Relaxed surfaces of GaLiCs2As2 (Ibam)

Miller indices refer to the conventional cell with roughly a = 6.4 Å, b = 16.2 Å, c = 6.4 Å. A slab's termination, or an adsorbate's site, needn't be the most stable one. Unless it was free, the lattice is the bulk crystal's, which may come from another functional.

A (010) slab (8 As, 8 Cs, 4 Ga and 4 Li atoms), relaxed in r2SCAN+rVV10:
24
Lattice="6.3298 0 0 0 6.3476 0 0 0 30.0431" pbc="T T F"
Cs 0 1.493 7.871
Cs 3.165 4.854 7.871
As 3.165 1.743 9.474
As 0 4.604 9.474
Li 1.582 0 10.825
Li 4.747 0 10.825
Ga 1.582 3.174 10.827
Ga 4.747 3.174 10.827
As 0 1.749 12.186
As 3.165 4.599 12.186
Cs 3.165 1.463 13.752
Cs 0 4.884 13.752
Cs 0 1.711 16.291
Cs 3.165 4.637 16.291
As 3.165 1.425 17.857
As 0 4.923 17.857
Ga 1.582 0 19.217
Ga 4.747 0 19.217
Li 1.582 3.174 19.218
Li 4.747 3.174 19.218
As 0 1.431 20.569
As 3.165 4.917 20.569
Cs 3.165 1.681 22.172
Cs 0 4.667 22.172

A (010) slab (12 As, 12 Cs, 6 Ga and 6 Li atoms), relaxed in r2SCAN+rVV10 with the first 12 atoms held:
36
Lattice="6.3298 0 0 0 6.3476 0 0 0 38.0795" pbc="T T F"
Cs 0 1.715 16.226
Cs 3.165 4.632 16.226
As 3.165 1.431 17.71
As 0 4.916 17.71
Ga 1.582 0 19.04
Ga 4.747 0 19.04
Li 1.582 3.174 19.04
Li 4.747 3.174 19.04
As 0 1.431 20.369
As 3.165 4.916 20.369
Cs 3.165 1.715 21.853
Cs 0 4.632 21.853
Cs 0 1.493 7.776
Cs 3.165 4.854 7.776
As 3.165 1.743 9.379
As 0 4.605 9.379
Li 1.582 0 10.729
Li 4.747 0 10.729
Ga 1.582 3.174 10.73
Ga 4.747 3.174 10.73
As 0 1.749 12.089
As 3.165 4.599 12.089
Cs 3.165 1.463 13.65
Cs 0 4.885 13.65
Cs 0 1.463 24.429
Cs 3.165 4.885 24.429
As 3.165 1.749 25.99
As 0 4.599 25.99
Ga 1.582 3.174 27.35
Ga 4.747 3.174 27.35
Li 1.582 0 27.351
Li 4.747 0 27.351
As 0 1.743 28.701
As 3.165 4.605 28.701
Cs 3.165 1.493 30.303
Cs 0 4.854 30.303
